Relaxed structures: I-42d AgAlTe2(101) on Pbca ZnAs(001)

3 cells of AgAlTe2(101) on 3 of ZnAs(001), with [11-1] along [010]; the film is strained by −0.7% and −4.5% in the plane and +2.8% along its normal. The learned potential PET-MAD placed the film on the substrate, for up to three pairs of terminations. DFT then relaxed up to 6 Å on each side of the interface, with the rest of the substrate held and the rest of the film rigid, and the same atoms of each slab alone.

The interface (24 Ag, 24 Al, 72 As, 48 Te and 72 Zn atoms), relaxed in r2SCAN+rVV10:
240
Lattice="0 7.2148 0 -16.9828 0 0 0 0 57.6" pbc="T T F"
As -12.095 0.39 6.761
As -6.434 0.39 6.761
As -0.773 0.39 6.761
As -13.383 4 6.758
As -7.722 4 6.758
As -2.061 4 6.758
Zn -11.392 2.583 7.312
Zn -5.731 2.583 7.312
Zn -0.07 2.583 7.312
Zn -14.089 6.191 7.309
Zn -8.428 6.191 7.309
Zn -2.767 6.191 7.309
As -14.902 3.061 8.419
As -9.241 3.061 8.419
As -3.58 3.061 8.419
As -16.239 6.665 8.42
As -10.578 6.665 8.42
As -4.917 6.665 8.42
Zn -13.678 1.008 8.723
Zn -8.017 1.008 8.723
Zn -2.356 1.008 8.723
Zn -11.811 4.617 8.722
Zn -6.15 4.617 8.722
Zn -0.489 4.617 8.722
Zn -16.707 0.868 10.398
Zn -11.046 0.868 10.398
Zn -5.385 0.868 10.398
Zn -14.428 4.474 10.4
Zn -8.767 4.474 10.4
Zn -3.106 4.474 10.4
As -12.119 3.087 10.663
As -6.458 3.087 10.663
As -0.797 3.087 10.663
As -13.355 6.692 10.664
As -7.694 6.692 10.664
As -2.034 6.692 10.664
As -14.93 0.534 12.177
As -9.269 0.534 12.177
As -3.608 0.534 12.177
As -16.206 4.141 12.177
As -10.545 4.141 12.177
As -4.884 4.141 12.177
Zn -13.932 2.771 12.417
Zn -8.271 2.771 12.417
Zn -2.61 2.771 12.417
Zn -11.542 6.379 12.417
Zn -5.881 6.379 12.417
Zn -0.22 6.379 12.417
Zn -16.763 2.771 14.173
Zn -11.102 2.771 14.173
Zn -5.441 2.771 14.173
Zn -14.373 6.379 14.173
Zn -8.712 6.379 14.173
Zn -3.051 6.379 14.173
As -12.099 0.534 14.413
As -6.438 0.534 14.413
As -0.777 0.534 14.413
As -13.375 4.141 14.413
As -7.714 4.141 14.413
As -2.053 4.141 14.413
As -14.93 3.074 15.942
As -9.269 3.074 15.942
As -3.608 3.074 15.942
As -16.206 6.681 15.942
As -10.545 6.681 15.942
As -4.884 6.681 15.942
Zn -13.932 0.836 16.182
Zn -8.271 0.836 16.182
Zn -2.61 0.836 16.182
Zn -11.542 4.444 16.182
Zn -5.881 4.444 16.182
Zn -0.22 4.444 16.182
Zn -16.763 0.836 17.938
Zn -11.102 0.836 17.938
Zn -5.441 0.836 17.938
Zn -14.373 4.444 17.938
Zn -8.712 4.444 17.938
Zn -3.051 4.444 17.938
As -12.099 3.074 18.178
As -6.438 3.074 18.178
As -0.777 3.074 18.178
As -13.375 6.681 18.178
As -7.714 6.681 18.178
As -2.053 6.681 18.178
As -14.93 0.534 19.707
As -9.269 0.534 19.707
As -3.608 0.534 19.707
As -16.206 4.141 19.707
As -10.545 4.141 19.707
As -4.884 4.141 19.707
Zn -13.932 2.771 19.948
Zn -8.271 2.771 19.948
Zn -2.61 2.771 19.948
Zn -11.542 6.379 19.948
Zn -5.881 6.379 19.948
Zn -0.22 6.379 19.948
Zn -16.763 2.771 21.703
Zn -11.102 2.771 21.703
Zn -5.441 2.771 21.703
Zn -14.373 6.379 21.703
Zn -8.712 6.379 21.703
Zn -3.051 6.379 21.703
As -12.099 0.534 21.944
As -6.438 0.534 21.944
As -0.777 0.534 21.944
As -13.375 4.141 21.944
As -7.714 4.141 21.944
As -2.053 4.141 21.944
As -3.6 3.067 23.445
As -4.889 6.64 23.409
As -14.929 3.089 23.471
As -9.256 3.065 23.468
As -16.204 6.713 23.488
As -10.563 6.69 23.521
Zn -2.623 0.84 23.681
Zn -13.909 0.859 23.735
Zn -5.878 4.421 23.704
Zn -0.231 4.467 23.718
Zn -8.287 0.812 23.754
Zn -11.542 4.424 23.759
Zn -5.628 0.928 25.186
Zn -2.898 4.519 25.313
Zn -14.46 4.658 25.331
Zn -16.786 0.965 25.409
Zn -8.659 4.441 25.44
Zn -11.119 0.814 25.594
As -2.016 6.763 25.7
As -12.078 3.074 25.785
As -6.413 3.134 25.775
As -0.769 3.168 25.83
As -13.379 6.781 25.79
As -7.763 6.683 25.852
As -3.798 0.752 26.776
As -4.661 4.302 27.011
As -10.41 4.169 27.115
As -16.165 4.436 27.123
As -15.026 0.695 27.187
Zn -14.129 2.909 27.211
Zn -5.712 6.442 27.244
Zn -8.278 2.654 27.432
Zn -2.649 2.754 27.411
As -9.316 0.469 27.458
Zn -11.519 6.239 27.526
Zn -0.218 6.617 27.576
Ag -4.115 0.112 29.236
Te -1.415 0.872 29.429
Ag -4.278 3.67 29.434
Ag -10.01 3.235 29.473
Ag -15.23 3.914 29.502
Te -7.302 3.777 29.641
Te -13.14 5.766 29.593
Ag -8.839 6.312 29.61
Ag -14.287 1.143 29.681
Te -11.806 2.198 31.116
Te -0.423 4.541 31.131
Te -6.063 7.162 31.069
Al -6.501 2.448 31.729
Al -12.097 4.741 31.716
Al -0.648 7.078 31.693
Te -4.169 3.584 32.22
Te -9.82 5.943 32.242
Te -15.422 1.155 32.271
Al -10.384 1.135 33.049
Al -4.677 6.044 33.029
Al -16.003 3.578 33.064
Te -2.413 7.21 33.634
Te -8.173 2.36 33.71
Te -13.778 4.788 33.704
Ag -14.248 0.142 34.55
Ag -2.926 2.547 34.55
Ag -8.587 4.952 34.55
Te -11.826 1.277 35.218
Te -0.504 3.682 35.218
Te -6.165 6.087 35.218
Ag -6.919 1.417 35.971
Ag -12.58 3.822 35.971
Ag -1.258 6.226 35.971
Te -15.873 0.182 36.777
Te -4.551 2.586 36.777
Te -10.212 4.991 36.777
Al -10.83 0.209 37.384
Al -16.491 2.614 37.384
Al -5.169 5.019 37.384
Te -8.649 1.425 38.116
Te -14.309 3.83 38.116
Te -2.988 6.235 38.116
Al -3.427 1.462 38.847
Al -9.088 3.866 38.847
Al -14.749 6.271 38.847
Te -12.482 0.204 39.412
Te -1.16 2.609 39.412
Te -6.821 5.014 39.412
Ag -7.357 0.349 40.317
Ag -13.018 2.754 40.317
Ag -1.696 5.159 40.317
Te -4.935 1.485 40.984
Te -10.596 3.89 40.984
Te -16.257 6.295 40.984
Ag -0.028 1.624 41.738
Ag -5.689 4.029 41.738
Ag -11.35 6.434 41.738
Te -8.982 0.389 42.544
Te -14.643 2.794 42.544
Te -3.321 5.199 42.544
Al -3.939 0.417 43.151
Al -9.6 2.822 43.151
Al -15.261 5.227 43.151
Te -1.758 1.633 43.882
Te -7.419 4.038 43.882
Te -13.079 6.443 43.882
Al -13.519 1.669 44.614
Al -2.197 4.074 44.614
Al -7.858 6.479 44.614
Te -5.591 0.412 45.179
Te -11.252 2.817 45.179
Te -16.913 5.222 45.179
Ag -0.364 0.589 46.065
Ag -6.025 2.994 46.065
Ag -11.686 5.399 46.065
Te -14.99 1.814 46.769
Te -3.668 4.219 46.769
Te -9.329 6.624 46.769
Ag -10.337 1.907 47.638
Ag -15.998 4.312 47.638
Ag -4.676 6.717 47.638
Te -2.184 0.666 48.141
Te -7.845 3.071 48.141
Te -13.506 5.476 48.141
Al -13.96 0.731 48.944
Al -2.638 3.136 48.944
Al -8.299 5.541 48.944
Al -6.115 1.838 49.569
Al -11.776 4.243 49.569
Al -0.454 6.648 49.569
Te -11.772 1.731 49.979
Te -0.45 4.136 49.979
Te -6.111 6.541 49.979
Te -15.686 0.721 50.863
Te -4.364 3.126 50.863
Te -10.025 5.531 50.863

The strained slab of I-42d AgAlTe2(101) alone (24 Ag, 24 Al and 48 Te atoms), relaxed in r2SCAN+rVV10:
96
Lattice="0 7.2148 0 -16.9828 0 0 0 0 35.84" pbc="T T F"
Te -1.249 0.886 7.024
Te -6.91 3.291 7.023
Te -12.57 5.696 7.023
Ag -3.667 0.293 7.822
Ag -9.328 2.698 7.822
Ag -14.989 5.103 7.823
Ag -13.722 0.455 8.484
Ag -2.401 2.86 8.484
Ag -8.061 5.265 8.484
Te -11.623 2.287 9.035
Te -0.301 4.692 9.035
Te -5.962 7.097 9.035
Al -0.815 0.032 9.428
Al -6.476 2.437 9.427
Al -12.137 4.842 9.427
Te -15.585 1.169 10.314
Te -4.263 3.574 10.314
Te -9.924 5.979 10.314
Al -10.303 1.246 11.037
Al -15.964 3.651 11.037
Al -4.642 6.056 11.037
Te -2.377 0.002 11.564
Te -8.038 2.407 11.564
Te -13.699 4.812 11.564
Ag -14.247 0.153 12.501
Ag -2.925 2.558 12.501
Ag -8.586 4.963 12.501
Te -11.825 1.289 13.169
Te -0.503 3.694 13.169
Te -6.164 6.099 13.169
Ag -6.918 1.428 13.922
Ag -12.579 3.833 13.922
Ag -1.257 6.238 13.922
Te -15.872 0.193 14.728
Te -4.55 2.598 14.728
Te -10.211 5.003 14.728
Al -10.829 0.221 15.335
Al -16.489 2.626 15.335
Al -5.168 5.031 15.335
Te -8.647 1.437 16.067
Te -14.308 3.842 16.067
Te -2.986 6.247 16.067
Al -3.426 1.473 16.798
Al -9.087 3.878 16.798
Al -14.748 6.283 16.798
Te -12.48 0.216 17.363
Te -1.159 2.621 17.363
Te -6.819 5.026 17.363
Ag -7.356 0.361 18.267
Ag -13.017 2.766 18.267
Ag -1.695 5.17 18.267
Te -4.934 1.496 18.935
Te -10.595 3.901 18.935
Te -16.256 6.306 18.935
Ag -0.027 1.636 19.689
Ag -5.688 4.041 19.689
Ag -11.349 6.445 19.689
Te -8.981 0.401 20.495
Te -14.642 2.805 20.495
Te -3.32 5.21 20.495
Al -3.938 0.428 21.101
Al -9.599 2.833 21.101
Al -15.259 5.238 21.101
Te -1.757 1.644 21.833
Te -7.418 4.049 21.833
Te -13.078 6.454 21.833
Al -13.518 1.681 22.565
Al -2.196 4.085 22.565
Al -7.857 6.49 22.565
Te -5.59 0.423 23.13
Te -11.251 2.828 23.13
Te -16.911 5.233 23.13
Ag -0.363 0.601 24.016
Ag -6.024 3.006 24.016
Ag -11.685 5.41 24.016
Te -14.989 1.825 24.72
Te -3.667 4.23 24.72
Te -9.328 6.635 24.72
Ag -10.336 1.918 25.589
Ag -15.997 4.323 25.589
Ag -4.675 6.728 25.589
Te -2.183 0.677 26.092
Te -7.844 3.082 26.092
Te -13.505 5.487 26.092
Al -13.959 0.743 26.895
Al -2.637 3.147 26.895
Al -8.298 5.552 26.895
Al -6.114 1.849 27.52
Al -11.775 4.254 27.52
Al -0.453 6.659 27.52
Te -11.771 1.743 27.93
Te -0.449 4.147 27.93
Te -6.11 6.552 27.93
Te -15.685 0.733 28.814
Te -4.363 3.137 28.814
Te -10.024 5.542 28.814

The interface (24 Ag, 24 Al, 72 As, 48 Te and 72 Zn atoms), relaxed in r2SCAN+rVV10:
240
Lattice="0 7.2148 0 -16.9828 0 0 0 0 57.6" pbc="T T F"
As -12.095 0.39 6.668
As -6.434 0.39 6.668
As -0.773 0.39 6.668
As -13.383 4 6.665
As -7.722 4 6.665
As -2.061 4 6.665
Zn -11.392 2.583 7.219
Zn -5.731 2.583 7.219
Zn -0.07 2.583 7.219
Zn -14.089 6.191 7.216
Zn -8.428 6.191 7.216
Zn -2.767 6.191 7.216
As -14.902 3.061 8.326
As -9.241 3.061 8.326
As -3.58 3.061 8.326
As -16.239 6.665 8.327
As -10.578 6.665 8.327
As -4.917 6.665 8.327
Zn -13.678 1.008 8.63
Zn -8.017 1.008 8.63
Zn -2.356 1.008 8.63
Zn -11.811 4.617 8.628
Zn -6.15 4.617 8.628
Zn -0.489 4.617 8.628
Zn -16.707 0.868 10.305
Zn -11.046 0.868 10.305
Zn -5.385 0.868 10.305
Zn -14.428 4.474 10.307
Zn -8.767 4.474 10.307
Zn -3.106 4.474 10.307
As -12.119 3.087 10.57
As -6.458 3.087 10.57
As -0.797 3.087 10.57
As -13.355 6.692 10.571
As -7.694 6.692 10.571
As -2.034 6.692 10.571
As -14.93 0.534 12.084
As -9.269 0.534 12.084
As -3.608 0.534 12.084
As -16.206 4.141 12.084
As -10.545 4.141 12.084
As -4.884 4.141 12.084
Zn -13.932 2.771 12.324
Zn -8.271 2.771 12.324
Zn -2.61 2.771 12.324
Zn -11.542 6.379 12.324
Zn -5.881 6.379 12.324
Zn -0.22 6.379 12.324
Zn -16.763 2.771 14.08
Zn -11.102 2.771 14.08
Zn -5.441 2.771 14.08
Zn -14.373 6.379 14.08
Zn -8.712 6.379 14.08
Zn -3.051 6.379 14.08
As -12.099 0.534 14.32
As -6.438 0.534 14.32
As -0.777 0.534 14.32
As -13.375 4.141 14.32
As -7.714 4.141 14.32
As -2.053 4.141 14.32
As -14.93 3.074 15.849
As -9.269 3.074 15.849
As -3.608 3.074 15.849
As -16.206 6.681 15.849
As -10.545 6.681 15.849
As -4.884 6.681 15.849
Zn -13.932 0.836 16.089
Zn -8.271 0.836 16.089
Zn -2.61 0.836 16.089
Zn -11.542 4.444 16.089
Zn -5.881 4.444 16.089
Zn -0.22 4.444 16.089
Zn -16.763 0.836 17.845
Zn -11.102 0.836 17.845
Zn -5.441 0.836 17.845
Zn -14.373 4.444 17.845
Zn -8.712 4.444 17.845
Zn -3.051 4.444 17.845
As -12.099 3.074 18.085
As -6.438 3.074 18.085
As -0.777 3.074 18.085
As -13.375 6.681 18.085
As -7.714 6.681 18.085
As -2.053 6.681 18.085
As -14.93 0.534 19.614
As -9.269 0.534 19.614
As -3.608 0.534 19.614
As -16.206 4.141 19.614
As -10.545 4.141 19.614
As -4.884 4.141 19.614
Zn -13.932 2.771 19.855
Zn -8.271 2.771 19.855
Zn -2.61 2.771 19.855
Zn -11.542 6.379 19.855
Zn -5.881 6.379 19.855
Zn -0.22 6.379 19.855
Zn -16.763 2.771 21.61
Zn -11.102 2.771 21.61
Zn -5.441 2.771 21.61
Zn -14.373 6.379 21.61
Zn -8.712 6.379 21.61
Zn -3.051 6.379 21.61
As -12.099 0.534 21.851
As -6.438 0.534 21.851
As -0.777 0.534 21.851
As -13.375 4.141 21.851
As -7.714 4.141 21.851
As -2.053 4.141 21.851
As -9.259 3.027 23.338
As -3.604 3.071 23.348
As -4.9 6.629 23.328
As -14.933 3.083 23.366
As -16.211 6.722 23.423
As -10.555 6.651 23.402
Zn -2.66 0.843 23.608
Zn -11.52 4.403 23.638
Zn -5.889 4.404 23.631
Zn -13.944 0.843 23.662
Zn -8.276 0.777 23.747
Zn -0.266 4.469 23.664
Zn -11.382 0.845 25.216
Zn -5.545 0.873 25.185
Zn -14.658 4.712 25.181
Zn -16.971 0.967 25.29
Zn -8.665 4.357 25.344
Zn -3.124 4.492 25.322
As -12.085 3.101 25.642
As -6.449 3.063 25.625
As -2.071 6.723 25.593
As -0.828 3.194 25.799
As -7.695 6.578 25.79
As -13.45 6.768 25.793
As -3.721 0.757 26.787
As -10.342 3.916 27.069
As -4.85 4.176 27.075
As -16.201 4.392 27.09
Zn -8.383 2.393 27.214
Zn -14.062 3.087 27.17
Zn -11.336 6.125 27.224
As -14.93 0.79 27.331
Zn -5.551 6.446 27.324
Zn -2.819 2.895 27.401
Zn -0.164 6.619 27.414
As -9.185 0.122 27.598
Te -13.115 5.088 29.093
Te -7.6 3.384 29.444
Te -1.783 7.157 29.417
Al -13.843 0.346 29.566
Al -8.295 5.949 29.595
Al -2.064 2.606 29.731
Te -11.524 1.617 29.977
Te -5.871 6.853 30.093
Te -16.794 3.755 30.395
Al -6.155 2.033 31.124
Al -11.774 3.985 31.066
Al -0.402 6.128 31.32
Te -3.826 3.036 31.672
Te -9.763 5.518 31.747
Te -15.213 0.269 31.765
Ag -4.63 5.631 32.328
Ag -10.32 0.961 32.394
Ag -15.644 2.788 32.726
Te -7.735 1.787 33.225
Te -13.309 4.104 33.206
Te -2.092 6.536 33.28
Ag -8.437 4.381 33.919
Ag -2.754 1.944 33.971
Ag -13.984 6.631 34.083
Te -11.702 0.715 34.795
Te -0.38 3.12 34.795
Te -6.041 5.525 34.795
Al -6.658 0.743 35.402
Al -12.319 3.148 35.402
Al -0.997 5.553 35.402
Te -4.477 1.959 36.134
Te -10.138 4.364 36.134
Te -15.799 6.769 36.134
Al -16.238 1.995 36.866
Al -4.916 4.4 36.866
Al -10.577 6.805 36.866
Te -8.31 0.738 37.431
Te -13.971 3.143 37.431
Te -2.649 5.548 37.431
Ag -3.185 0.883 38.335
Ag -8.846 3.288 38.335
Ag -14.507 5.693 38.335
Te -0.764 2.018 39.003
Te -6.425 4.423 39.003
Te -12.086 6.828 39.003
Ag -12.839 2.158 39.757
Ag -1.517 4.563 39.757
Ag -7.178 6.968 39.757
Te -4.811 0.923 40.562
Te -10.472 3.328 40.562
Te -16.133 5.733 40.562
Al -16.75 0.951 41.169
Al -5.428 3.356 41.169
Al -11.089 5.76 41.169
Te -14.569 2.167 41.901
Te -3.247 4.571 41.901
Te -8.908 6.976 41.901
Al -9.347 2.203 42.632
Al -15.008 4.608 42.632
Al -3.687 7.013 42.632
Te -1.419 0.946 43.197
Te -7.08 3.351 43.197
Te -12.741 5.755 43.197
Ag -13.277 1.09 44.102
Ag -1.956 3.495 44.102
Ag -7.617 5.9 44.102
Te -10.856 2.226 44.769
Te -16.517 4.631 44.769
Te -5.195 7.036 44.769
Ag -5.948 2.365 45.523
Ag -11.609 4.77 45.523
Ag -0.287 7.175 45.523
Te -14.902 1.132 46.363
Te -3.58 3.537 46.363
Te -9.241 5.941 46.363
Al -9.834 1.173 46.925
Al -15.495 3.578 46.925
Al -4.173 5.983 46.925
Te -1.982 0.029 47.673
Te -7.642 2.434 47.673
Te -13.303 4.839 47.673
Al -13.848 0.045 48.52
Al -2.527 2.45 48.52
Al -8.188 4.854 48.52
Te -11.585 1.399 48.867
Te -0.263 3.804 48.867
Te -5.924 6.209 48.867
Ag -5.729 1.74 49.514
Ag -11.39 4.145 49.514
Ag -0.068 6.55 49.514
Ag -15.929 1.93 50.133
Ag -4.608 4.335 50.133
Ag -10.268 6.739 50.133
Te -3.439 2.144 50.927
Te -9.1 4.549 50.927
Te -14.761 6.954 50.927

The strained slab of I-42d AgAlTe2(101) alone (24 Ag, 24 Al and 48 Te atoms), relaxed in r2SCAN+rVV10:
96
Lattice="0 7.2148 0 -16.9828 0 0 0 0 35.84" pbc="T T F"
Te -1.768 0.421 7.002
Te -7.429 2.827 7.001
Te -13.09 5.232 7.002
Te -11.23 1.723 7.992
Te -16.892 4.127 7.993
Te -5.569 6.534 7.992
Al -13.265 0.193 8.26
Al -1.942 2.597 8.26
Al -7.603 5.003 8.26
Al -6.183 1.668 8.945
Al -11.845 4.072 8.946
Al -0.523 6.476 8.946
Te -15.329 0.585 9.709
Te -4.007 2.992 9.709
Te -9.668 5.395 9.709
Ag -10.182 0.843 10.404
Ag -15.843 3.248 10.404
Ag -4.521 5.655 10.404
Te -7.668 1.755 11.128
Te -13.329 4.16 11.128
Te -2.007 6.566 11.129
Ag -2.721 1.903 11.909
Ag -8.382 4.307 11.909
Ag -14.042 6.712 11.91
Te -11.7 0.733 12.707
Te -0.378 3.138 12.707
Te -6.039 5.543 12.707
Al -6.656 0.761 13.314
Al -12.317 3.166 13.314
Al -0.995 5.571 13.314
Te -4.475 1.977 14.046
Te -10.136 4.382 14.046
Te -15.797 6.786 14.046
Al -16.236 2.013 14.778
Al -4.915 4.418 14.778
Al -10.575 6.823 14.778
Te -8.308 0.756 15.342
Te -13.969 3.161 15.342
Te -2.647 5.566 15.342
Ag -3.184 0.901 16.247
Ag -8.845 3.305 16.247
Ag -14.505 5.71 16.247
Te -0.762 2.036 16.915
Te -6.423 4.441 16.915
Te -12.084 6.846 16.915
Ag -12.837 2.175 17.668
Ag -1.515 4.58 17.668
Ag -7.176 6.985 17.668
Te -4.809 0.941 18.474
Te -10.47 3.345 18.474
Te -16.131 5.75 18.474
Al -16.748 0.968 19.081
Al -5.426 3.373 19.081
Al -11.087 5.778 19.081
Te -14.567 2.184 19.813
Te -3.245 4.589 19.813
Te -8.906 6.994 19.813
Al -9.346 2.22 20.544
Al -15.007 4.625 20.544
Al -3.685 7.03 20.544
Te -1.417 0.963 21.109
Te -7.078 3.368 21.109
Te -12.739 5.773 21.109
Ag -13.275 1.108 22.014
Ag -1.954 3.513 22.014
Ag -7.615 5.918 22.014
Te -10.854 2.244 22.681
Te -16.515 4.649 22.681
Te -5.193 7.053 22.681
Ag -5.946 2.383 23.435
Ag -11.607 4.788 23.435
Ag -0.285 7.193 23.435
Te -14.9 1.149 24.275
Te -3.579 3.554 24.275
Te -9.239 5.959 24.275
Al -9.832 1.191 24.837
Al -15.493 3.596 24.837
Al -4.171 6.001 24.837
Te -1.98 0.047 25.584
Te -7.641 2.452 25.584
Te -13.302 4.857 25.584
Al -13.847 0.062 26.431
Al -2.525 2.467 26.431
Al -8.186 4.872 26.431
Te -11.583 1.417 26.779
Te -0.261 3.822 26.779
Te -5.922 6.227 26.779
Ag -5.727 1.758 27.426
Ag -11.388 4.163 27.426
Ag -0.066 6.568 27.426
Ag -15.928 1.947 28.045
Ag -4.606 4.352 28.045
Ag -10.267 6.757 28.045
Te -3.437 2.162 28.839
Te -9.098 4.567 28.839
Te -14.759 6.972 28.839
